Relaxed surfaces of Rb2Pt (Fm-3m)

Miller indices refer to the conventional cell with roughly a = 8.0 Å. A slab's termination, or an adsorbate's site, needn't be the most stable one. Unless it was free, the lattice is the bulk crystal's, which may come from another functional.

A (111) slab (3 Pt and 6 Rb atoms), relaxed in r2SCAN:
9
Lattice="5.557 0 0 -2.7785 4.8125 0 0 0 27.2431" pbc="T T F"
Rb 2.778 1.604 7.948
Pt 0 0 9.076
Rb 0 3.208 10.239
Rb 0 0 12.479
Pt 0 3.208 13.622
Rb 2.778 1.604 14.765
Rb 0 3.208 17.004
Pt 2.778 1.604 18.167
Rb 0 0 19.295

A (110) slab (12 Pt and 24 Rb atoms), relaxed in r2SCAN:
36
Lattice="5.557 0 0 0 15.7175 0 0 0 32.5709" pbc="T T F"
Rb 2.778 1.932 8.012
Rb 2.778 13.785 8.012
Pt 0 0 8.2
Rb 0 5.704 10.677
Rb 0 10.014 10.677
Rb 0 1.906 10.841
Pt 2.778 3.901 10.771
Pt 2.778 11.817 10.771
Rb 0 13.811 10.841
Pt 0 7.859 13.347
Rb 2.778 1.969 13.547
Rb 2.778 5.905 13.47
Rb 2.778 9.812 13.47
Rb 2.778 13.749 13.547
Pt 0 0 13.614
Rb 0 2.012 16.285
Pt 2.778 4.013 16.285
Rb 0 5.937 16.285
Rb 0 9.78 16.285
Pt 2.778 11.704 16.285
Rb 0 13.706 16.285
Pt 0 0 18.957
Rb 2.778 1.969 19.024
Rb 2.778 13.749 19.024
Rb 2.778 5.905 19.101
Rb 2.778 9.812 19.101
Pt 0 7.859 19.224
Rb 0 1.906 21.73
Rb 0 13.811 21.73
Pt 2.778 3.901 21.8
Pt 2.778 11.817 21.8
Rb 0 5.704 21.894
Rb 0 10.014 21.894
Pt 0 0 24.371
Rb 2.778 1.932 24.559
Rb 2.778 13.785 24.559

A (331) slab (9 Pt and 18 Rb atoms), relaxed in r2SCAN:
27
Lattice="5.557 0 0 2.7785 12.1112 0 0 0 31.2248" pbc="T T F"
Rb 2.778 2.122 7.97
Pt 5.557 0.226 8.592
Rb 5.557 10.53 8.792
Rb 5.557 6.253 9.725
Pt 2.778 4.512 10.269
Rb 5.557 2.584 10.812
Rb 2.778 10.867 11.562
Pt 5.557 8.909 11.826
Rb 2.778 7.049 12.429
Rb 2.778 3.201 13.403
Pt 5.557 1.283 13.915
Rb 5.557 11.474 14.212
Rb 5.557 7.643 15.077
Pt 2.778 5.737 15.612
Rb 5.557 3.831 16.148
Rb 0 0 17.013
Pt 5.557 10.191 17.31
Rb 2.778 8.273 17.822
Rb 2.778 4.424 18.796
Pt 5.557 2.564 19.398
Rb 2.778 0.607 19.663
Rb 5.557 8.89 20.413
Pt 2.778 6.962 20.956
Rb 5.557 5.221 21.5
Rb 5.557 0.943 22.433
Pt 5.557 11.248 22.633
Rb 2.778 9.352 23.255

A (211) slab (20 Pt and 40 Rb atoms), relaxed in r2SCAN:
60
Lattice="11.114 0 0 0 13.6118 0 0 0 31.9416" pbc="T T F"
Rb 8.335 0.861 7.955
Rb 8.335 7.223 7.963
Pt 8.335 4.205 8.291
Rb 5.61 3.146 9.549
Rb 11.061 3.146 9.549
Rb 0.107 10.331 9.556
Rb 5.45 10.331 9.556
Pt 5.732 13.53 9.788
Pt 10.938 13.53 9.788
Pt 8.335 8.946 10.842
Rb 2.778 12.75 11.009
Pt 2.778 9.161 11.182
Rb 8.335 5.53 11.289
Rb 2.778 5.904 11.281
Rb 8.335 12.392 11.323
Pt 0.092 4.553 12.69
Pt 5.465 4.553 12.69
Rb 5.629 7.991 12.71
Rb 11.042 7.991 12.71
Rb 5.59 1.087 12.873
Rb 11.081 1.087 12.873
Rb 8.335 3.366 14.313
Rb 2.778 10.246 14.325
Rb 2.778 3.36 14.353
Rb 8.335 10.221 14.373
Pt 2.778 13.609 14.409
Pt 8.335 13.583 14.54
Rb 0.04 5.684 15.887
Rb 5.517 5.684 15.887
Pt 5.6 9.075 15.971
Pt 11.071 9.075 15.971
Rb 0.04 12.465 16.054
Rb 5.517 12.465 16.054
Pt 8.335 4.566 17.401
Pt 2.778 4.54 17.532
Rb 2.778 1.177 17.589
Rb 8.335 1.171 17.629
Rb 2.778 7.903 17.616
Rb 8.335 7.928 17.568
Rb 5.59 3.45 19.069
Rb 11.081 3.45 19.069
Rb 5.629 10.158 19.232
Rb 11.042 10.158 19.232
Pt 0.092 13.596 19.252
Pt 5.465 13.596 19.252
Rb 8.335 5.757 20.619
Rb 2.778 12.245 20.66
Rb 8.335 12.619 20.652
Pt 2.778 8.988 20.759
Rb 2.778 5.399 20.932
Pt 8.335 9.203 21.099
Pt 5.732 4.619 22.154
Pt 10.938 4.619 22.154
Rb 5.61 1.391 22.393
Rb 11.061 1.391 22.393
Rb 0.107 7.818 22.385
Rb 5.45 7.818 22.385
Pt 8.335 0.332 23.65
Rb 8.335 3.677 23.987
Rb 8.335 10.926 23.978
